Relaxed structures: Cu2InAlTe4

Films of Cu2InAlTe4 with (100) faces were cut to different thicknesses. Each has the bulk's composition, and bare surfaces. The in-plane lattice was held at the bulk's, and all atoms relaxed.

Cu2InAlTe4 (I-4), relaxed in HSE06:
{"group": "I-4", "cell": {"a": 6.16, "c": 12.269}, "sites": [["Al", "2d", 0, 0.5, 0.75], ["Cu", "2a", 0, 0, 0], ["Cu", "2c", 0, 0.5, 0.25], ["In", "2b", 0, 0, 0.5], ["Te", "8g", 0.2345, 0.7628, 0.1303]]}

Cu2InAlTe4 (I-4), relaxed in r2SCAN+D4:
{"group": "I-4", "cell": {"a": 6.111, "c": 12.195}, "sites": [["Al", "2d", 0, 0.5, 0.75], ["Cu", "2a", 0, 0, 0], ["Cu", "2c", 0, 0.5, 0.25], ["In", "2b", 0, 0, 0.5], ["Te", "8g", 0.2291, 0.7629, 0.1304]]}

The (100) surface of Cu2InAlTe4 (I-4), 6.1 Å film, relaxed in HSE06:
16
Lattice="6.1604 0 0 0 12.2795 0 0 0 18.9341" pbc="T T F"
Te 1.26 5.651 6.54
Te 5.3 7.462 6.74
Cu 0.338 3.735 7.829
Cu 3.183 6.467 8.167
In 2.061 10.958 8.43
Al 0.168 8.856 8.643
Te 1.198 1.494 8.774
Te 4.497 4.494 9.276
Te 4.744 10.634 9.658
Te 1.882 7.634 10.16
Al 2.912 2.717 10.291
In 1.019 4.818 10.504
Cu 6.058 0.327 10.767
Cu 2.743 9.875 11.105
Te 3.94 1.322 12.194
Te 1.82 11.791 12.394

The (100) surface of Cu2InAlTe4 (I-4), 6.1 Å film, relaxed in PBEsol:
16
Lattice="6.0864 0 0 0 12.1631 0 0 0 18.9341" pbc="T T F"
Te 1.296 5.586 6.603
Te 5.171 7.381 6.75
Cu 0.401 3.738 7.914
Cu 3.192 6.421 8.157
In 2.014 10.851 8.462
Al 0.166 8.747 8.647
Te 1.076 1.484 8.819
Te 4.426 4.444 9.214
Te 4.703 10.526 9.721
Te 1.967 7.566 10.115
Al 2.877 2.665 10.288
In 1.029 4.77 10.472
Cu 5.938 0.34 10.777
Cu 2.642 9.819 11.02
Te 3.959 1.3 12.184
Te 1.748 11.667 12.331

The (100) surface of Cu2InAlTe4 (I-4), 6.1 Å film, relaxed in r2SCAN:
16
Lattice="6.1378 0 0 0 12.2446 0 0 0 18.9341" pbc="T T F"
Te 1.268 5.601 6.557
Te 5.214 7.431 6.732
Cu 0.386 3.769 7.931
Cu 3.171 6.438 8.145
In 2.063 10.921 8.382
Al 0.16 8.827 8.606
Te 1.155 1.503 8.821
Te 4.463 4.488 9.266
Te 4.744 10.611 9.668
Te 1.914 7.626 10.114
Al 2.909 2.705 10.328
In 1.006 4.798 10.552
Cu 6.036 0.316 10.789
Cu 2.682 9.891 11.003
Te 3.992 1.309 12.202
Te 1.801 11.723 12.377

The (100) surface of Cu2InAlTe4 (I-4), 6.1 Å film, relaxed in r2SCAN+D4:
16
Lattice="6.1126 0 0 0 12.191 0 0 0 18.9341" pbc="T T F"
Te 1.262 5.58 6.547
Te 5.18 7.403 6.726
Cu 0.39 3.752 7.93
Cu 3.15 6.415 8.147
In 2.067 10.863 8.361
Al 0.159 8.788 8.599
Te 1.161 1.49 8.813
Te 4.448 4.473 9.269
Te 4.721 10.569 9.665
Te 1.895 7.586 10.121
Al 2.897 2.693 10.336
In 0.989 4.767 10.573
Cu 6.019 0.32 10.787
Cu 2.666 9.847 11.004
Te 3.989 1.308 12.208
Te 1.795 11.675 12.387

The (100) surface of Cu2InAlTe4 (I-4), 9.1 Å film, relaxed in HSE06:
24
Lattice="6.1604 0 0 0 12.2795 0 0 0 21.9768" pbc="T T F"
Te 0.978 5.119 6.477
Te 5.069 7.027 6.54
In 4.277 1.196 7.698
Cu 2.941 6.057 7.922
Cu 0.406 3.408 8.261
Al 5.781 8.59 8.469
Te 4.614 10.695 9.303
Te 1.569 1.403 9.392
Te 4.406 4.373 9.355
Te 1.736 7.656 9.595
Al 3.08 2.803 10.988
In 0 5.852 10.988
Cu 3.08 9.443 10.988
Cu 0 12.071 10.988
Te 4.425 7.656 12.381
Te 4.591 1.403 12.585
Te 1.755 4.373 12.622
Te 1.547 10.695 12.674
Al 0.38 8.59 13.508
Cu 5.754 3.408 13.716
Cu 3.22 6.057 14.055
In 1.883 1.196 14.278
Te 1.091 7.027 15.437
Te 5.182 5.119 15.499

The (100) surface of Cu2InAlTe4 (I-4), 9.1 Å film, relaxed in PBEsol:
24
Lattice="6.0864 0 0 0 12.1631 0 0 0 21.9768" pbc="T T F"
Te 1.003 4.993 6.625
Te 4.957 6.909 6.611
In 4.411 1.3 7.826
Cu 2.923 6.012 7.99
Cu 0.326 3.297 8.325
Al 5.645 8.494 8.545
Te 1.533 1.322 9.39
Te 4.326 4.339 9.374
Te 4.539 10.661 9.37
Te 1.773 7.631 9.595
Al 3.043 2.73 10.988
In 0 5.845 10.988
Cu 3.043 9.379 10.988
Cu 0 12.004 10.988
Te 4.314 7.631 12.382
Te 4.554 1.322 12.587
Te 1.76 4.339 12.603
Te 1.547 10.661 12.607
Al 0.442 8.494 13.431
Cu 5.76 3.297 13.651
Cu 3.163 6.012 13.987
In 1.675 1.3 14.151
Te 5.084 4.993 15.351
Te 1.129 6.909 15.366

The (100) surface of Cu2InAlTe4 (I-4), 9.1 Å film, relaxed in r2SCAN:
24
Lattice="6.1378 0 0 0 12.2446 0 0 0 21.9768" pbc="T T F"
Te 0.996 5.03 6.55
Te 5.004 6.984 6.56
In 4.361 1.265 7.726
Cu 2.929 6.036 7.944
Cu 0.329 3.338 8.282
Al 5.738 8.583 8.459
Te 4.592 10.697 9.337
Te 1.549 1.371 9.39
Te 4.369 4.367 9.366
Te 1.755 7.672 9.568
Al 3.069 2.772 10.988
In 0 5.875 10.988
Cu 3.069 9.413 10.988
Cu 0 12.067 10.988
Te 4.383 7.672 12.409
Te 4.589 1.371 12.587
Te 1.769 4.367 12.611
Te 1.546 10.697 12.639
Al 0.4 8.583 13.518
Cu 5.809 3.338 13.694
Cu 3.208 6.036 14.033
In 1.776 1.265 14.251
Te 5.141 5.03 15.426
Te 1.134 6.984 15.417

The (100) surface of Cu2InAlTe4 (I-4), 9.1 Å film, relaxed in r2SCAN+D4:
24
Lattice="6.1126 0 0 0 12.191 0 0 0 21.9768" pbc="T T F"
Te 1.004 5.013 6.557
Te 4.983 6.958 6.564
In 4.294 1.244 7.685
Cu 2.926 6.016 7.962
Cu 0.352 3.342 8.302
Al 5.71 8.547 8.467
Te 4.566 10.66 9.336
Te 1.534 1.353 9.392
Te 4.351 4.338 9.369
Te 1.746 7.64 9.581
Al 3.056 2.745 10.988
In 0 5.839 10.988
Cu 3.056 9.382 10.988
Cu 0 12.008 10.988
Te 4.366 7.64 12.396
Te 4.579 1.353 12.584
Te 1.762 4.338 12.608
Te 1.546 10.66 12.64
Al 0.402 8.547 13.51
Cu 5.76 3.342 13.675
Cu 3.186 6.016 14.015
In 1.819 1.244 14.291
Te 5.108 5.013 15.419
Te 1.13 6.958 15.412

The (100) surface of Cu2InAlTe4 (I-4), 12.2 Å film, relaxed in HSE06:
32
Lattice="6.1604 0 0 0 12.2795 0 0 0 25.0194" pbc="T T F"
Te 0.901 5.089 6.449
Te 5.029 7.022 6.523
In 4.405 1.332 7.829
Cu 2.888 6.024 7.868
Cu 0.282 3.47 8.282
Al 5.822 8.582 8.423
Te 4.576 10.63 9.233
Te 1.572 1.535 9.365
Te 4.351 4.478 9.468
Te 1.763 7.642 9.555
Cu 6.127 12.169 10.719
Cu 3.29 9.206 11.027
Al 2.915 2.962 11.082
In 0 5.99 11.058
Te 4.697 1.479 12.344
Te 1.487 10.627 12.25
Te 4.543 7.619 12.675
Te 1.593 4.487 12.769
Al 0.165 9.101 13.938
Cu 5.95 3.066 13.993
In 3.08 12.129 13.962
Cu 3.113 6.029 14.301
Te 1.317 1.502 15.465
Te 4.89 10.618 15.551
Te 1.508 7.675 15.655
Te 4.665 4.491 15.786
Al 3.418 2.442 16.597
Cu 2.798 9.609 16.737
In 4.836 7.472 17.191
Cu 0.192 12.163 17.152
Te 4.212 0.882 18.497
Te 2.179 11.229 18.57

The (100) surface of Cu2InAlTe4 (I-4), 12.2 Å film, relaxed in PBEsol:
32
Lattice="6.0864 0 0 0 12.1631 0 0 0 25.0194" pbc="T T F"
Te 0.922 4.978 6.603
Te 4.91 6.909 6.616
Cu 2.871 5.961 7.948
In 4.465 1.38 7.996
Cu 0.248 3.4 8.387
Al 5.698 8.479 8.522
Te 4.483 10.577 9.304
Te 1.549 1.492 9.419
Te 4.273 4.433 9.502
Te 1.808 7.597 9.568
Cu 6.025 12.083 10.727
Cu 3.262 9.123 11.03
In 0.027 5.945 11.06
Al 2.865 2.933 11.154
Te 1.471 10.553 12.167
Te 4.697 1.463 12.358
Te 4.433 7.545 12.661
Te 1.572 4.471 12.853
Al 0.178 9.014 13.865
Cu 5.868 3.041 13.99
In 3.017 12.027 13.959
Cu 3.105 6.001 14.293
Te 1.235 1.515 15.451
Te 4.857 10.514 15.517
Te 1.495 7.574 15.6
Te 4.647 4.496 15.716
Al 3.431 2.397 16.497
Cu 2.796 9.482 16.632
In 4.664 7.461 17.023
Cu 0.172 12.042 17.072
Te 4.22 0.827 18.403
Te 2.121 11.06 18.417

The (100) surface of Cu2InAlTe4 (I-4), 12.2 Å film, relaxed in r2SCAN:
32
Lattice="6.1378 0 0 0 12.2446 0 0 0 25.0194" pbc="T T F"
Te 0.919 5.013 6.531
Te 4.964 6.98 6.557
In 4.428 1.383 7.829
Cu 2.883 5.994 7.902
Cu 0.228 3.411 8.318
Al 5.782 8.57 8.431
Te 4.558 10.636 9.265
Te 1.555 1.511 9.383
Te 4.314 4.457 9.479
Te 1.787 7.646 9.537
Cu 6.094 12.154 10.737
In 0.014 5.982 11.047
Cu 3.279 9.187 11.008
Al 2.892 2.944 11.112
Te 1.487 10.607 12.213
Te 4.71 1.482 12.36
Te 4.496 7.604 12.659
Te 1.582 4.485 12.806
Al 0.177 9.067 13.907
Cu 5.928 3.064 14.012
In 3.055 12.104 13.972
Cu 3.112 6.031 14.283
Te 1.282 1.523 15.483
Te 4.893 10.579 15.54
Te 1.514 7.633 15.637
Te 4.648 4.514 15.755
Al 3.424 2.448 16.589
Cu 2.841 9.533 16.702
Cu 0.186 12.117 17.117
In 4.778 7.505 17.191
Te 4.242 0.858 18.462
Te 2.149 11.136 18.489

The (100) surface of Cu2InAlTe4 (I-4), 12.2 Å film, relaxed in r2SCAN+D4:
32
Lattice="6.1126 0 0 0 12.191 0 0 0 25.0194" pbc="T T F"
Te 0.921 4.993 6.542
Te 4.94 6.957 6.567
In 4.352 1.372 7.746
Cu 2.874 5.972 7.92
Cu 0.245 3.411 8.343
Al 5.754 8.54 8.442
Te 4.53 10.601 9.275
Te 1.536 1.49 9.392
Te 4.293 4.435 9.488
Te 1.78 7.619 9.548
Cu 6.063 12.091 10.761
In 0.017 5.953 11.046
Cu 3.272 9.15 11.017
Al 2.878 2.92 11.111
Te 1.48 10.555 12.219
Te 4.69 1.47 12.364
Te 4.478 7.566 12.655
Te 1.577 4.459 12.8
Al 0.178 9.016 13.908
Cu 5.897 3.054 14.002
In 3.039 12.048 13.973
Cu 3.106 5.995 14.259
Te 1.276 1.523 15.472
Te 4.876 10.531 15.532
Te 1.52 7.585 15.628
Te 4.639 4.506 15.745
Al 3.415 2.444 16.577
Cu 2.811 9.506 16.676
Cu 0.182 12.068 17.099
In 4.817 7.467 17.273
Te 4.229 0.862 18.452
Te 2.135 11.088 18.478

The (100) surface of Cu2InAlTe4 (I-4), 15.2 Å film, relaxed in HSE06:
40
Lattice="6.1604 0 0 0 12.2795 0 0 0 28.062" pbc="T T F"
Te 0.931 5.113 6.444
Te 5.05 7.039 6.501
In 4.427 1.31 7.798
Cu 2.91 6.06 7.864
Cu 0.311 3.469 8.263
Al 5.814 8.603 8.407
Te 4.563 10.651 9.227
Te 1.596 1.516 9.336
Te 4.375 4.492 9.432
Te 1.766 7.681 9.542
Cu 6.136 12.164 10.715
Al 2.97 2.943 11.032
In 0.008 6.01 11.027
Cu 3.189 9.309 11.029
Te 4.726 1.467 12.339
Te 1.434 10.687 12.368
Te 4.542 7.71 12.581
Te 1.592 4.436 12.693
Cu 0 2.865 14.031
Cu 3.08 6.112 14.031
Al 0 9.207 14.031
In 3.08 12.229 14.031
Te 4.569 4.436 15.369
Te 1.618 7.71 15.481
Te 1.435 1.467 15.723
Te 4.726 10.687 15.694
Al 3.191 2.943 17.03
In 6.152 6.01 17.035
Cu 2.971 9.309 17.033
Cu 0.024 12.164 17.347
Te 4.395 7.681 18.52
Te 1.785 4.492 18.63
Te 4.564 1.516 18.726
Te 1.597 10.651 18.835
Al 0.346 8.603 19.655
Cu 5.849 3.469 19.799
Cu 3.25 6.06 20.198
In 1.734 1.31 20.264
Te 5.23 5.113 21.618
Te 1.111 7.039 21.561

The (100) surface of Cu2InAlTe4 (I-4), 15.2 Å film, relaxed in PBEsol:
40
Lattice="6.0864 0 0 0 12.1631 0 0 0 28.062" pbc="T T F"
Te 0.968 4.993 6.616
Te 4.944 6.916 6.599
In 4.493 1.353 7.989
Cu 2.906 6.001 7.959
Cu 0.277 3.387 8.378
Al 5.699 8.494 8.508
Te 4.471 10.585 9.322
Te 1.578 1.462 9.404
Te 4.305 4.443 9.48
Te 1.816 7.637 9.569
Cu 6.04 12.071 10.732
In 0.028 5.98 11.042
Al 2.927 2.908 11.112
Cu 3.152 9.228 11.064
Te 1.408 10.606 12.317
Te 4.738 1.449 12.366
Te 4.443 7.653 12.596
Te 1.566 4.416 12.771
Cu 0 2.847 14.031
Cu 3.043 6.076 14.031
Al 0 9.144 14.031
In 3.043 12.11 14.031
Te 4.52 4.416 15.291
Te 1.643 7.653 15.466
Te 1.349 1.449 15.696
Te 4.679 10.606 15.745
Al 3.159 2.908 16.95
In 6.059 5.98 17.02
Cu 2.934 9.228 16.998
Cu 0.046 12.071 17.33
Te 4.271 7.637 18.493
Te 1.782 4.443 18.582
Te 4.508 1.462 18.658
Te 1.616 10.585 18.74
Al 0.387 8.494 19.554
Cu 5.809 3.387 19.684
In 1.593 1.353 20.073
Cu 3.18 6.001 20.103
Te 5.119 4.993 21.446
Te 1.142 6.916 21.463

The (100) surface of Cu2InAlTe4 (I-4), 15.2 Å film, relaxed in r2SCAN:
40
Lattice="6.1378 0 0 0 12.2446 0 0 0 28.062" pbc="T T F"
Te 0.956 5.032 6.529
Te 4.989 6.992 6.535
In 4.454 1.363 7.809
Cu 2.909 6.03 7.902
Cu 0.258 3.409 8.301
Al 5.778 8.588 8.412
Te 4.546 10.651 9.263
Te 1.582 1.492 9.359
Te 4.343 4.472 9.451
Te 1.79 7.684 9.527
Cu 6.109 12.144 10.726
In 0.02 6.011 11.028
Cu 3.181 9.284 11.02
Al 2.953 2.925 11.065
Te 1.428 10.659 12.334
Te 4.746 1.461 12.351
Te 4.498 7.701 12.583
Te 1.585 4.434 12.729
Cu 0 2.867 14.031
Cu 3.069 6.106 14.031
Al 0 9.191 14.031
In 3.069 12.187 14.031
Te 4.552 4.434 15.333
Te 1.64 7.701 15.479
Te 1.392 1.461 15.711
Te 4.709 10.659 15.728
Al 3.185 2.925 16.997
In 6.117 6.011 17.034
Cu 2.957 9.284 17.042
Cu 0.029 12.144 17.336
Te 4.348 7.684 18.535
Te 1.794 4.472 18.611
Te 4.556 1.492 18.703
Te 1.592 10.651 18.799
Al 0.36 8.588 19.65
Cu 5.88 3.409 19.761
Cu 3.229 6.03 20.16
In 1.684 1.363 20.253
Te 5.182 5.032 21.533
Te 1.148 6.992 21.527

The (100) surface of Cu2InAlTe4 (I-4), 15.2 Å film, relaxed in r2SCAN+D4:
40
Lattice="6.1126 0 0 0 12.191 0 0 0 28.062" pbc="T T F"
Te 0.958 5.013 6.545
Te 4.964 6.969 6.548
In 4.378 1.346 7.741
Cu 2.9 6.011 7.925
Cu 0.275 3.413 8.333
Al 5.747 8.555 8.429
Te 4.513 10.613 9.278
Te 1.563 1.476 9.375
Te 4.322 4.452 9.465
Te 1.779 7.655 9.546
Cu 6.076 12.082 10.747
In 0.021 5.98 11.037
Cu 3.17 9.245 11.037
Al 2.938 2.905 11.072
Te 1.421 10.611 12.342
Te 4.728 1.453 12.356
Te 4.478 7.663 12.587
Te 1.579 4.411 12.735
Cu 0 2.851 14.031
Cu 3.056 6.076 14.031
Al 0 9.146 14.031
In 3.056 12.134 14.031
Te 4.533 4.411 15.327
Te 1.634 7.663 15.475
Te 1.385 1.453 15.706
Te 4.692 10.611 15.72
Al 3.175 2.905 16.99
In 6.092 5.98 17.025
Cu 2.943 9.245 17.025
Cu 0.036 12.082 17.315
Te 4.333 7.655 18.516
Te 1.791 4.452 18.597
Te 4.55 1.476 18.687
Te 1.599 10.613 18.784
Al 0.366 8.555 19.633
Cu 5.837 3.413 19.729
Cu 3.213 6.011 20.137
In 1.734 1.346 20.321
Te 5.155 5.013 21.517
Te 1.149 6.969 21.514
